Relaxed structures from a DFT study of O on As's site next to a vacancy of Ga in GaAs (F-43m)

They can include metastable forms, forms that only their symmetry keeps from distorting, and reference structures, such as a clean host or a free molecule. Many lattices were held, and may come from another functional. Learned potentials proposed many of the starting structures, and made any amorphous part.

A supercell with the defect (107 As, 107 Ga and 1 O atoms, charge -1, net moment 1 μB), relaxed in HSE06:
215
Lattice="0 0 -17.0037 17.0042 0 0 0 -17.0043 0" pbc="T T T"
Ga 16.982 -5.692 -16.981
Ga 14.14 -2.86 -16.977
As 1.43 -15.704 -15.711
As 4.152 -1.403 -15.707
As 7.065 -15.602 -15.61
As 12.77 -15.598 -15.601
As 4.231 -12.811 -15.645
As 9.916 -12.764 -15.596
As 15.605 -12.777 -15.607
As 1.418 -9.933 -15.599
As 7.069 -9.928 -15.598
As 12.753 -9.936 -15.588
As 4.239 -7.071 -15.601
As 9.902 -7.09 -15.587
As 15.574 -7.111 -15.57
As 12.728 -4.272 -15.566
As 1.379 -4.242 -15.596
As 7.066 -4.236 -15.602
As 15.592 -1.459 -15.596
As 9.919 -1.419 -15.586
Ga 0.02 -14.247 -14.252
Ga 5.659 -14.18 -14.195
Ga 11.343 -14.18 -14.183
Ga 2.834 -11.374 -14.205
Ga 14.181 -11.358 -14.181
Ga 8.498 -11.34 -14.18
Ga 0.005 -8.52 -14.167
Ga 5.657 -8.498 -14.183
Ga 11.331 -8.51 -14.173
Ga 2.829 -5.651 -14.186
Ga 8.481 -5.662 -14.176
Ga 14.163 -5.68 -14.157
Ga 5.595 -2.818 -14.246
Ga 11.326 -2.834 -14.159
Ga 2.836 -0.006 -14.194
Ga 8.486 -0.003 -14.185
Ga 14.188 -0.006 -14.185
Ga 16.982 -2.857 -14.145
As 4.245 -15.594 -12.767
As 9.917 -15.595 -12.766
As 15.605 -15.6 -12.77
As 1.414 -12.799 -12.797
As 7.076 -12.759 -12.768
As 12.757 -12.763 -12.758
As 4.24 -9.929 -12.774
As 9.914 -9.923 -12.755
As 15.59 -9.935 -12.753
As 1.414 -7.075 -12.762
As 7.072 -7.083 -12.755
As 4.239 -4.237 -12.767
As 1.415 -1.42 -12.761
As 7.043 -1.422 -12.793
As 12.766 -1.422 -12.757
As 12.744 -7.094 -12.743
As 9.902 -4.251 -12.747
As 15.574 -4.267 -12.727
Ga 0.011 -11.361 -11.352
Ga 2.832 -14.18 -11.341
Ga 8.5 -14.174 -11.346
Ga 14.186 -14.178 -11.346
Ga 5.662 -11.337 -11.345
Ga 11.339 -11.34 -11.34
Ga 2.831 -8.498 -11.34
Ga 8.497 -8.5 -11.338
Ga 14.175 -8.508 -11.33
Ga 0.005 -5.67 -11.317
Ga 5.658 -5.655 -11.34
Ga 11.331 -5.664 -11.328
Ga 2.83 -2.825 -11.332
Ga 8.475 -2.826 -11.345
Ga 14.173 -2.83 -11.317
Ga 0.012 -0.003 -11.331
Ga 5.661 -0.002 -11.343
Ga 11.341 -0.001 -11.339
As 1.422 -15.589 -9.911
As 7.083 -15.587 -9.924
As 12.769 -15.594 -9.922
As 4.249 -12.753 -9.925
As 9.919 -12.754 -9.925
As 15.597 -12.762 -9.92
As 1.417 -9.919 -9.919
As 7.08 -9.916 -9.923
As 12.754 -9.921 -9.917
As 4.24 -7.064 -9.909
As 9.915 -7.083 -9.915
As 15.59 -7.085 -9.903
As 1.418 -4.238 -9.904
As 7.069 -4.24 -9.911
As 12.753 -4.249 -9.902
As 4.247 -1.41 -9.914
As 9.918 -1.418 -9.918
As 15.598 -1.415 -9.905
Ga 2.844 -16.995 -8.474
Ga 8.498 -17.001 -8.496
Ga 14.189 -16.999 -8.482
Ga 0.005 -14.173 -8.483
Ga 5.66 -14.176 -8.495
Ga 11.348 -14.169 -8.512
Ga 2.831 -11.344 -8.494
Ga 8.502 -11.333 -8.505
Ga 14.182 -11.335 -8.503
Ga 0.011 -8.486 -8.477
Ga 5.663 -8.493 -8.502
Ga 11.339 -8.497 -8.498
Ga 8.498 -5.658 -8.498
Ga 14.182 -5.656 -8.479
Ga 2.835 -5.633 -8.464
Ga 0.024 -2.807 -8.47
Ga 5.657 -2.82 -8.479
Ga 11.351 -2.824 -8.476
As 4.251 -15.569 -7.065
As 9.936 -15.586 -7.093
As 15.605 -15.595 -7.061
As 1.431 -12.767 -7.071
As 12.757 -12.75 -7.088
As 7.089 -12.748 -7.09
As 4.249 -9.912 -7.086
As 9.919 -9.913 -7.084
As 15.597 -9.917 -7.076
As 7.076 -7.07 -7.081
As 12.757 -7.079 -7.075
As 9.917 -4.242 -7.074
As 15.606 -4.23 -7.06
As 7.074 -1.4 -7.069
As 1.414 -7.04 -7.039
As 4.231 -4.194 -7.028
As 1.417 -1.38 -7.043
As 12.796 -1.421 -7.045
Ga 8.519 -14.164 -5.675
Ga 14.182 -14.166 -5.672
Ga 0.005 -11.354 -5.665
Ga 5.661 -11.341 -5.664
Ga 11.348 -11.326 -5.669
Ga 2.832 -8.496 -5.659
Ga 8.501 -8.491 -5.665
Ga 14.186 -8.491 -5.66
Ga 11.344 -5.654 -5.658
Ga 5.66 -5.644 -5.66
Ga 8.489 -2.825 -5.66
Ga 11.348 0 -5.662
Ga 0.093 -16.89 -5.575
Ga 2.763 -14.241 -5.597
Ga 0.021 -5.585 -5.59
Ga 14.251 -2.81 -5.589
Ga 2.867 -2.701 -5.558
Ga 5.633 -0.007 -5.62
As 7.106 -15.572 -4.271
As 4.25 -12.77 -4.271
As 9.936 -12.746 -4.252
As 7.083 -9.913 -4.252
As 12.768 -15.59 -4.248
As 15.602 -12.774 -4.243
As 1.421 -9.925 -4.249
As 12.768 -9.915 -4.244
As 4.245 -7.07 -4.245
As 9.918 -7.072 -4.243
As 15.605 -7.067 -4.237
As 7.066 -4.231 -4.237
As 12.771 -4.236 -4.24
As 9.922 -1.414 -4.25
As 15.706 -1.388 -4.155
As 1.627 -15.754 -4.078
As 1.431 -4.127 -4.135
As 4.179 -1.217 -4.086
Ga 0.089 -14.26 -2.949
Ga 5.622 -2.752 -2.881
Ga 8.494 -16.999 -2.839
Ga 5.641 -14.213 -2.839
Ga 11.348 -14.175 -2.834
Ga 2.844 -11.362 -2.843
Ga 14.187 -11.354 -2.839
Ga 8.499 -11.341 -2.839
Ga 0.012 -8.506 -2.83
Ga 5.662 -8.494 -2.832
Ga 11.341 -8.498 -2.833
Ga 8.487 -5.654 -2.832
Ga 14.188 -5.652 -2.827
Ga 2.835 -5.644 -2.827
Ga 11.337 -2.829 -2.828
Ga 14.192 -0.003 -2.83
Ga 0.11 -2.703 -2.552
As 4.19 -15.739 -1.612
As 1.415 -12.792 -1.455
As 15.705 -15.681 -1.446
As 9.922 -15.589 -1.42
As 7.075 -12.768 -1.434
As 12.795 -12.793 -1.412
As 4.247 -9.923 -1.424
As 9.918 -9.919 -1.415
As 15.598 -9.931 -1.419
As 1.415 -7.076 -1.414
As 12.766 -7.081 -1.411
As 7.043 -7.044 -1.412
As 9.919 -4.252 -1.415
As 15.593 -4.241 -1.375
As 4.153 -4.131 -1.433
As 7.087 -1.419 -1.42
As 12.759 -1.421 -1.413
O 1.076 -1.756 -1.079
Ga 5.625 -16.968 -0.083
Ga 2.86 -14.278 -0.133
Ga 2.552 -2.711 -0.125
Ga 0.109 -0.282 -0.131
Ga 8.49 -14.179 -0.01
Ga 14.25 -14.248 -0.023
Ga 0.023 -11.366 -0.026
Ga 5.656 -11.358 -0.015
Ga 11.35 -11.362 -0.009
Ga 2.83 -8.505 -0.009
Ga 8.474 -8.493 -0.008
Ga 14.172 -8.52 -0.003
Ga 11.326 -5.679 0.001
Ga 5.594 -5.591 -0.016
Ga 8.5 -2.825 -0.01
Ga 11.337 -0.006 -0.005
